Relaxed structures from a DFT study of Ru(cyclo[CCHCHCHCH]) adsorbed on Ru(10-15)

They can include metastable forms and reference structures, such as a clean host or a free molecule. Learned potentials proposed many of the starting structures, and made any amorphous part.

A slab (C5H4Ru81), relaxed in rev-vdW-DF2 with the first 40 atoms held:
90
Lattice="12.5651 0 0 -1.1695 10.7792 0 0 0 25" pbc="T T F"
Ru 6.883 0.747 6
Ru 6.591 3.442 6
Ru 6.299 6.136 6
Ru 6.006 8.831 6
Ru 0.308 0.034 6.134
Ru 0.016 2.728 6.134
Ru -0.276 5.423 6.134
Ru -0.569 8.118 6.134
Ru 4.544 1.856 6.803
Ru 4.252 4.551 6.803
Ru 3.96 7.246 6.803
Ru 3.667 9.941 6.803
Ru 10.535 1.143 6.937
Ru 10.242 3.838 6.937
Ru 9.95 6.533 6.937
Ru 9.657 9.227 6.937
Ru 2.498 0.271 7.607
Ru 2.205 2.966 7.607
Ru 1.913 5.661 7.607
Ru 1.621 8.355 7.607
Ru 8.196 2.252 7.741
Ru 7.903 4.947 7.741
Ru 7.611 7.642 7.741
Ru 7.318 10.337 7.741
Ru 0.159 1.381 8.411
Ru -0.134 4.075 8.411
Ru -0.426 6.77 8.411
Ru -0.718 9.465 8.411
Ru 6.149 0.667 8.544
Ru 5.857 3.362 8.544
Ru 5.564 6.057 8.544
Ru 5.272 8.752 8.544
Ru 10.385 2.49 9.214
Ru 10.092 5.185 9.214
Ru 9.8 7.88 9.214
Ru 9.508 10.574 9.214
Ru 3.81 1.777 9.348
Ru 3.518 4.471 9.348
Ru 3.225 7.166 9.348
Ru 2.933 9.861 9.348
Ru 8.338 0.905 10.012
Ru 8.048 3.605 10.007
Ru 7.766 6.295 10.005
Ru 7.464 8.985 10.007
Ru 1.765 0.191 10.127
Ru 1.472 2.887 10.125
Ru 1.186 5.585 10.115
Ru 0.894 8.273 10.115
Ru 6.001 2.015 10.776
Ru 5.702 4.715 10.789
Ru 5.411 7.4 10.79
Ru 5.124 10.1 10.777
Ru 11.978 1.299 10.94
Ru 11.683 3.994 10.932
Ru 11.38 6.688 10.943
Ru 11.099 9.384 10.934
Ru 3.913 0.427 11.638
Ru 3.627 3.114 11.651
Ru 9.333 5.092 11.741
Ru 3.336 5.814 11.652
Ru 9.039 7.807 11.741
Ru 3.043 8.516 11.651
Ru 9.638 2.486 11.764
Ru 8.777 10.419 11.762
Ru 1.575 1.532 12.338
Ru 1.3 4.256 12.334
Ru 0.983 6.922 12.329
Ru 0.724 9.597 12.333
Ru 7.539 0.819 12.534
Ru 7.243 3.557 12.464
Ru 6.965 6.212 12.464
Ru 6.665 8.861 12.465
Ru 11.85 2.629 13.114
Ru 11.607 5.335 13.09
Ru 11.312 8.058 13.091
Ru 10.97 10.752 13.116
Ru 5.002 4.67 13.221
Ru 4.719 7.292 13.222
Ru 5.266 1.95 13.277
Ru 4.394 10.011 13.28
Ru 9.874 1.068 13.774
C 8 0.869 14.635
C 7.053 1.945 14.952
C 6.117 10.407 14.963
H 7.351 2.985 15.097
H 6.617 9.449 15.12
C 5.806 1.387 15.379
C 4.784 10.709 15.384
H 5.048 1.919 15.957
H 4.141 10.041 15.961

A slab (C5H4Ru81), relaxed in rev-vdW-DF2 with the first 40 atoms held:
90
Lattice="12.5651 0 0 -1.1695 10.7792 0 0 0 25" pbc="T T F"
Ru 6.883 0.747 6
Ru 6.591 3.442 6
Ru 6.299 6.136 6
Ru 6.006 8.831 6
Ru 0.308 0.034 6.134
Ru 0.016 2.728 6.134
Ru -0.276 5.423 6.134
Ru -0.569 8.118 6.134
Ru 4.544 1.856 6.803
Ru 4.252 4.551 6.803
Ru 3.96 7.246 6.803
Ru 3.667 9.941 6.803
Ru 10.535 1.143 6.937
Ru 10.242 3.838 6.937
Ru 9.95 6.533 6.937
Ru 9.657 9.227 6.937
Ru 2.498 0.271 7.607
Ru 2.205 2.966 7.607
Ru 1.913 5.661 7.607
Ru 1.621 8.355 7.607
Ru 8.196 2.252 7.741
Ru 7.903 4.947 7.741
Ru 7.611 7.642 7.741
Ru 7.318 10.337 7.741
Ru 0.159 1.381 8.411
Ru -0.134 4.075 8.411
Ru -0.426 6.77 8.411
Ru -0.718 9.465 8.411
Ru 6.149 0.667 8.544
Ru 5.857 3.362 8.544
Ru 5.564 6.057 8.544
Ru 5.272 8.752 8.544
Ru 10.385 2.49 9.214
Ru 10.092 5.185 9.214
Ru 9.8 7.88 9.214
Ru 9.508 10.574 9.214
Ru 3.81 1.777 9.348
Ru 3.518 4.471 9.348
Ru 3.225 7.166 9.348
Ru 2.933 9.861 9.348
Ru 8.34 0.911 10.007
Ru 8.058 3.601 10.005
Ru 7.756 6.29 10.008
Ru 7.461 8.99 10.012
Ru 1.765 0.192 10.125
Ru 1.478 2.89 10.115
Ru 1.186 5.579 10.115
Ru 0.887 8.276 10.127
Ru 5.995 2.02 10.789
Ru 5.703 4.705 10.79
Ru 5.417 7.405 10.776
Ru 5.124 10.099 10.777
Ru 11.976 1.299 10.932
Ru 11.672 3.993 10.943
Ru 11.392 6.689 10.934
Ru 11.101 9.384 10.94
Ru 3.036 8.512 11.638
Ru 3.92 0.418 11.652
Ru 9.626 2.397 11.741
Ru 3.629 3.119 11.652
Ru 9.331 5.113 11.741
Ru 3.335 5.82 11.65
Ru 9.069 7.725 11.763
Ru 8.761 10.571 11.763
Ru 1.593 1.562 12.334
Ru 1.275 4.227 12.33
Ru 1.017 6.903 12.333
Ru 0.698 9.617 12.338
Ru 7.536 0.862 12.463
Ru 7.258 3.517 12.464
Ru 6.958 6.166 12.465
Ru 6.662 8.903 12.534
Ru 11.9 2.64 13.09
Ru 11.604 5.364 13.091
Ru 11.262 8.057 13.116
Ru 10.973 10.714 13.114
Ru 5.295 1.975 13.221
Ru 5.011 4.596 13.222
Ru 4.683 7.315 13.278
Ru 4.392 10.033 13.28
Ru 8.997 9.156 13.774
C 7.123 8.956 14.636
C 6.423 7.706 14.956
C 6.166 10.021 14.961
H 7.623 0.284 15.112
H 6.932 6.752 15.104
C 5.087 7.991 15.38
C 4.926 9.447 15.383
H 4.455 7.313 15.958
H 4.158 9.967 15.96

A slab (C5H4Ru81), relaxed in rev-vdW-DF2 with the first 40 atoms held:
90
Lattice="12.5651 0 0 -1.1695 10.7792 0 0 0 25" pbc="T T F"
Ru 6.883 0.747 6
Ru 6.591 3.442 6
Ru 6.299 6.136 6
Ru 6.006 8.831 6
Ru 0.308 0.034 6.134
Ru 0.016 2.728 6.134
Ru -0.276 5.423 6.134
Ru -0.569 8.118 6.134
Ru 4.544 1.856 6.803
Ru 4.252 4.551 6.803
Ru 3.96 7.246 6.803
Ru 3.667 9.941 6.803
Ru 10.535 1.143 6.937
Ru 10.242 3.838 6.937
Ru 9.95 6.533 6.937
Ru 9.657 9.227 6.937
Ru 2.498 0.271 7.607
Ru 2.205 2.966 7.607
Ru 1.913 5.661 7.607
Ru 1.621 8.355 7.607
Ru 8.196 2.252 7.741
Ru 7.903 4.947 7.741
Ru 7.611 7.642 7.741
Ru 7.318 10.337 7.741
Ru 0.159 1.381 8.411
Ru -0.134 4.075 8.411
Ru -0.426 6.77 8.411
Ru -0.718 9.465 8.411
Ru 6.149 0.667 8.544
Ru 5.857 3.362 8.544
Ru 5.564 6.057 8.544
Ru 5.272 8.752 8.544
Ru 10.385 2.49 9.214
Ru 10.092 5.185 9.214
Ru 9.8 7.88 9.214
Ru 9.508 10.574 9.214
Ru 3.81 1.777 9.348
Ru 3.518 4.471 9.348
Ru 3.225 7.166 9.348
Ru 2.933 9.861 9.348
Ru 8.337 0.899 10.006
Ru 8.043 3.605 10.02
Ru 7.757 6.292 10.004
Ru 7.472 8.987 10.007
Ru 1.765 0.189 10.114
Ru 1.468 2.885 10.125
Ru 1.183 5.579 10.119
Ru 0.892 8.282 10.107
Ru 6.005 2.02 10.771
Ru 5.713 4.706 10.799
Ru 5.418 7.407 10.801
Ru 5.114 10.087 10.796
Ru 11.977 1.303 10.928
Ru 11.693 4.006 10.939
Ru 11.392 6.694 10.928
Ru 11.087 9.381 10.941
Ru 3.913 0.407 11.632
Ru 3.619 3.129 11.63
Ru 9.644 2.341 11.739
Ru 3.348 5.812 11.658
Ru 9.046 7.785 11.741
Ru 3.047 8.51 11.659
Ru 8.756 10.496 11.726
Ru 9.352 5.157 11.785
Ru 1.597 1.514 12.331
Ru 1.29 4.229 12.338
Ru 1.029 6.951 12.321
Ru 0.69 9.619 12.328
Ru 7.548 0.814 12.485
Ru 6.956 6.234 12.476
Ru 6.681 8.886 12.463
Ru 7.271 3.51 12.617
Ru 11.823 2.678 13.105
Ru 11.6 5.372 13.109
Ru 11.317 8.025 13.087
Ru 11.02 10.756 13.086
Ru 5.183 1.915 13.23
Ru 4.985 4.673 13.233
Ru 4.73 7.334 13.228
Ru 4.411 9.982 13.252
Ru 9.661 3.708 13.804
C 7.92 1.233 14.601
C 8.056 2.711 14.557
H 8.762 0.584 14.856
C 6.558 0.93 15.033
C 6.773 3.257 14.961
C 5.855 2.163 15.27
H 6.636 4.273 15.343
H 5.1 10.752 15.495
H 4.977 2.261 15.912

A slab (C5H4Ru81), relaxed in rev-vdW-DF2 with the first 40 atoms held:
90
Lattice="12.5651 0 0 -1.1695 10.7792 0 0 0 25" pbc="T T F"
Ru 6.883 0.747 6
Ru 6.591 3.442 6
Ru 6.299 6.136 6
Ru 6.006 8.831 6
Ru 0.308 0.034 6.134
Ru 0.016 2.728 6.134
Ru -0.276 5.423 6.134
Ru -0.569 8.118 6.134
Ru 4.544 1.856 6.803
Ru 4.252 4.551 6.803
Ru 3.96 7.246 6.803
Ru 3.667 9.941 6.803
Ru 10.535 1.143 6.937
Ru 10.242 3.838 6.937
Ru 9.95 6.533 6.937
Ru 9.657 9.227 6.937
Ru 2.498 0.271 7.607
Ru 2.205 2.966 7.607
Ru 1.913 5.661 7.607
Ru 1.621 8.355 7.607
Ru 8.196 2.252 7.741
Ru 7.903 4.947 7.741
Ru 7.611 7.642 7.741
Ru 7.318 10.337 7.741
Ru 0.159 1.381 8.411
Ru -0.134 4.075 8.411
Ru -0.426 6.77 8.411
Ru -0.718 9.465 8.411
Ru 6.149 0.667 8.544
Ru 5.857 3.362 8.544
Ru 5.564 6.057 8.544
Ru 5.272 8.752 8.544
Ru 10.385 2.49 9.214
Ru 10.092 5.185 9.214
Ru 9.8 7.88 9.214
Ru 9.508 10.574 9.214
Ru 3.81 1.777 9.348
Ru 3.518 4.471 9.348
Ru 3.225 7.166 9.348
Ru 2.933 9.861 9.348
Ru 8.349 0.907 10.008
Ru 8.048 3.595 10.006
Ru 7.755 6.293 10.017
Ru 7.465 8.993 10.005
Ru 1.77 0.191 10.115
Ru 1.48 2.885 10.112
Ru 1.181 5.583 10.122
Ru 0.886 8.271 10.121
Ru 5.995 2.009 10.805
Ru 5.715 4.714 10.8
Ru 5.414 7.405 10.79
Ru 5.124 10.104 10.801
Ru 11.965 1.306 10.945
Ru 11.681 3.992 10.944
Ru 11.399 6.693 10.934
Ru 11.101 9.375 10.946
Ru 3.935 0.436 11.64
Ru 3.642 3.118 11.645
Ru 3.336 5.82 11.648
Ru 9.627 2.406 11.741
Ru 9.344 5.058 11.741
Ru 9.053 7.86 11.722
Ru 3.045 8.51 11.65
Ru 8.754 10.485 11.727
Ru 1.575 1.537 12.325
Ru 1.314 4.212 12.323
Ru 0.984 6.92 12.342
Ru 0.716 9.629 12.336
Ru 7.556 0.821 12.472
Ru 7.264 3.52 12.483
Ru 6.662 8.92 12.469
Ru 6.933 6.2 12.551
Ru 11.915 2.661 13.092
Ru 11.544 5.319 13.1
Ru 11.337 8.062 13.14
Ru 11.035 10.756 13.094
Ru 5.323 1.94 13.241
Ru 5.018 4.638 13.237
Ru 4.729 7.335 13.232
Ru 4.435 10.028 13.231
Ru 9.203 6.332 13.885
C 10.416 7.799 14.947
H 8.535 9.054 14.859
C 9.023 8.141 15.196
C 10.613 6.498 15.587
H 11.571 5.982 15.692
C 8.388 7.069 15.887
C 9.36 6.046 16.118
H 7.338 7.021 16.167
H 9.177 5.092 16.606
